Crystal record: Sc2GeTe (P63/mmc)

The starting structure is a guess, made by putting other elements into another crystal's structure, and relaxing or resizing it with learned potentials.

Method
Structure relaxed by r2SCAN in the program VASP. Relaxed separately: PBEsol (GPAW) and the machine-learned potential MACE-MPA-0.

Computing times, on virtual CPUs of a shared Intel Xeon server
Method | k-points | One run
r2SCAN (VASP) | 11×11×3 | not given
r2SCAN (GPAW) | 11×11×3 | 3.8 min on 8 CPUs
PBEsol (GPAW) | 11×11×3 | 2 min on 4 CPUs
r2SCAN+rVV10 (VASP) | 11×11×3 | not given
MS-PBEl (VASP) | 11×11×3 | not given
HSE06 (VASP) | 6×6×2 | not given
MACE-MPA-0 | n/a | under 1 s on 1 CPU
One run is the wall time to compute the 8-atom cell from scratch, at fixed geometry with those k-points, plus any analysis of its bands, orbitals and charges, which differs between methods.

The density of states is a broadened average over interpolated bands, and can be 20% or more from the value at the Fermi level itself.

Properties
Formation energy (eV/atom): r2SCAN gives −1.218, PBEsol gives −1.092, MACE-MPA-0 gives −1.063
Volume per atom (Å³): r2SCAN gives 23.48, PBEsol gives 22.43, MACE-MPA-0 gives 23.40
Bulk modulus (GPa): MACE-MPA-0 gives 66
Density of states at E_F (states/eV per atom): r2SCAN gives 0.16, PBEsol gives 0.24
Highest phonon at Γ (cm⁻¹): PBEsol gives 265, MACE-MPA-0 gives 246

It has no band gap in r2SCAN, and the states at the Fermi level are mainly Sc d.

Stability
At 0 K, PBEsol finds no imaginary vibration at the zone centre.

Structure
data_Sc2GeTe
_symmetry_space_group_name_H-M 'P63/mmc'
_symmetry_Int_Tables_number 194
_cell_length_a 4.023
_cell_length_b 4.023
_cell_length_c 13.398
_cell_angle_alpha 90
_cell_angle_beta 90
_cell_angle_gamma 120
loop_
_atom_site_label
_atom_site_fract_x
_atom_site_fract_y
_atom_site_fract_z
Sc1 0.6667 0.3333 0.1078
Ge1 0 0 0
Te1 0.3333 0.6667 0.25